Relaxed structures from a DFT study of CH2 adsorbed on Ru/Si-terminated CsCl-type RuSi(110)

They can include metastable forms and reference structures, such as a clean host or a free molecule. Learned potentials proposed many of the starting structures, and made any amorphous part.

A slab (CH2Ru32Si32), relaxed in rev-vdW-DF2 with the first 32 atoms held:
67
Lattice="10.1525 0 0 -3.3842 9.5719 0 0 0 22.5" pbc="T T F"
Ru 0.846 1.196 6
Si 3.384 1.196 6
Ru 5.922 1.196 6
Si 8.46 1.196 6
Si 0 3.59 6
Ru 2.538 3.59 6
Si 5.076 3.59 6
Ru 7.614 3.59 6
Ru -0.846 5.982 6
Si 1.692 5.982 6
Ru 4.23 5.982 6
Si 6.768 5.982 6
Si -1.692 8.375 6
Ru 0.846 8.375 6
Si 3.384 8.375 6
Ru 5.922 8.375 6
Si 0 0 8.072
Ru 2.538 0 8.072
Si 5.076 0 8.072
Ru 7.614 0 8.072
Ru -0.846 2.393 8.072
Si 1.692 2.393 8.072
Ru 4.23 2.393 8.072
Si 6.768 2.393 8.072
Si -1.692 4.786 8.072
Ru 0.846 4.786 8.072
Si 3.384 4.786 8.072
Ru 5.922 4.786 8.072
Ru -2.538 7.179 8.072
Si 0 7.179 8.072
Ru 2.538 7.179 8.072
Si 5.076 7.179 8.072
Ru 0.848 1.19 10.082
Ru 5.929 1.211 10.086
Ru 2.555 3.584 10.081
Ru -0.842 5.966 10.142
Ru 4.217 6 10.076
Ru 0.846 8.374 10.084
Ru 5.9 8.391 10.083
Si 3.389 1.191 10.181
Si 8.47 1.196 10.192
Si 0.022 3.591 10.188
Si 5.071 3.592 10.165
Ru 7.65 3.601 10.164
Si 1.698 5.988 10.155
Si 6.738 6.005 10.17
Si -1.693 8.382 10.161
Si 3.38 8.381 10.181
Ru 7.586 0.019 12.128
Ru 4.253 2.386 12.129
Ru 5.838 4.795 12.111
Ru 2.509 7.162 12.118
Ru 7.578 7.251 12.107
Ru -0.84 9.537 12.121
Ru -0.692 2.329 12.162
Si 1.789 2.33 12.228
Si 6.783 2.401 12.211
Ru 0.932 4.704 12.166
Si 5.062 7.191 12.24
Si 1.672 9.555 12.234
Si 10.139 0.011 12.32
Si 3.353 4.767 12.345
Si 8.231 4.957 12.34
Si -0.019 7.126 12.264
C -0.703 4.214 13.517
H -0.923 3.141 13.911
H -0.482 4.725 14.466

A slab (CH2Ru32Si32), relaxed in rev-vdW-DF2 with the first 32 atoms held:
67
Lattice="10.1525 0 0 -3.3842 9.5719 0 0 0 22.5" pbc="T T F"
Ru 0.846 1.196 6
Si 3.384 1.196 6
Ru 5.922 1.196 6
Si 8.46 1.196 6
Si 0 3.59 6
Ru 2.538 3.59 6
Si 5.076 3.59 6
Ru 7.614 3.59 6
Ru -0.846 5.982 6
Si 1.692 5.982 6
Ru 4.23 5.982 6
Si 6.768 5.982 6
Si -1.692 8.375 6
Ru 0.846 8.375 6
Si 3.384 8.375 6
Ru 5.922 8.375 6
Si 0 0 8.072
Ru 2.538 0 8.072
Si 5.076 0 8.072
Ru 7.614 0 8.072
Ru -0.846 2.393 8.072
Si 1.692 2.393 8.072
Ru 4.23 2.393 8.072
Si 6.768 2.393 8.072
Si -1.692 4.786 8.072
Ru 0.846 4.786 8.072
Si 3.384 4.786 8.072
Ru 5.922 4.786 8.072
Ru -2.538 7.179 8.072
Si 0 7.179 8.072
Ru 2.538 7.179 8.072
Si 5.076 7.179 8.072
Ru 0.842 1.199 10.064
Ru 5.919 1.199 10.078
Ru 7.614 3.588 10.096
Ru -0.857 5.99 10.061
Ru 4.226 5.986 10.064
Ru 0.847 8.376 10.096
Ru 5.926 8.373 10.091
Si 3.381 1.179 10.18
Si 8.466 1.187 10.176
Si -0.002 3.585 10.174
Ru 2.564 3.571 10.18
Si 5.092 3.598 10.18
Si 1.696 5.986 10.174
Si 6.766 5.991 10.178
Si -1.701 8.374 10.178
Si 3.395 8.373 10.176
Ru 2.502 0.017 12.111
Ru 4.345 2.312 12.132
Ru -0.823 2.376 12.123
Ru 5.894 4.814 12.111
Ru 0.744 4.858 12.095
Ru -2.528 7.171 12.126
Ru 2.562 7.163 12.122
Ru 4.233 9.57 12.119
Si 1.681 2.423 12.344
Si 6.816 2.401 12.257
Si 3.352 4.786 12.344
Si 8.414 4.768 12.28
Si 0.001 7.229 12.28
Si 5.096 7.204 12.296
Si 1.701 9.524 12.257
Si 6.751 9.545 12.296
C 2.838 3.377 13.608
H 3.752 2.731 13.957
H 2.435 3.662 14.59

A slab (CH2Ru32Si32), relaxed in rev-vdW-DF2 with the first 32 atoms held:
67
Lattice="10.1525 0 0 -3.3842 9.5719 0 0 0 22.5" pbc="T T F"
Ru 0.846 1.196 6
Si 3.384 1.196 6
Ru 5.922 1.196 6
Si 8.46 1.196 6
Si 0 3.59 6
Ru 2.538 3.59 6
Si 5.076 3.59 6
Ru 7.614 3.59 6
Ru -0.846 5.982 6
Si 1.692 5.982 6
Ru 4.23 5.982 6
Si 6.768 5.982 6
Si -1.692 8.375 6
Ru 0.846 8.375 6
Si 3.384 8.375 6
Ru 5.922 8.375 6
Si 0 0 8.072
Ru 2.538 0 8.072
Si 5.076 0 8.072
Ru 7.614 0 8.072
Ru -0.846 2.393 8.072
Si 1.692 2.393 8.072
Ru 4.23 2.393 8.072
Si 6.768 2.393 8.072
Si -1.692 4.786 8.072
Ru 0.846 4.786 8.072
Si 3.384 4.786 8.072
Ru 5.922 4.786 8.072
Ru -2.538 7.179 8.072
Si 0 7.179 8.072
Ru 2.538 7.179 8.072
Si 5.076 7.179 8.072
Ru 0.847 1.197 10.096
Ru 5.927 1.194 10.091
Ru 2.535 3.592 10.077
Ru 7.61 3.592 10.064
Ru 4.23 5.981 10.096
Ru 0.843 8.379 10.064
Ru 5.911 8.383 10.061
Si 3.395 1.194 10.176
Si 8.452 1.195 10.178
Si -0.003 3.572 10.18
Si 5.082 3.58 10.176
Ru -0.82 5.964 10.181
Si 1.707 5.991 10.18
Si 6.767 5.977 10.173
Si -1.688 8.379 10.173
Si 3.382 8.384 10.178
Ru 4.233 2.391 12.119
Ru 9.272 2.41 12.11
Ru 0.962 4.704 12.131
Ru 5.947 4.769 12.122
Ru 2.51 7.206 12.11
Ru 7.512 7.252 12.095
Ru -0.822 9.554 12.122
Ru 4.241 9.564 12.127
Si 0.001 0.05 12.28
Si 5.096 0.023 12.295
Si 1.702 2.344 12.256
Si 6.753 2.367 12.295
Si -1.7 4.818 12.348
Si 3.434 4.793 12.256
Si -0.033 7.176 12.348
Si 5.03 7.161 12.28
C -0.538 5.765 13.615
H 0.373 5.121 13.967
H -0.949 6.054 14.592
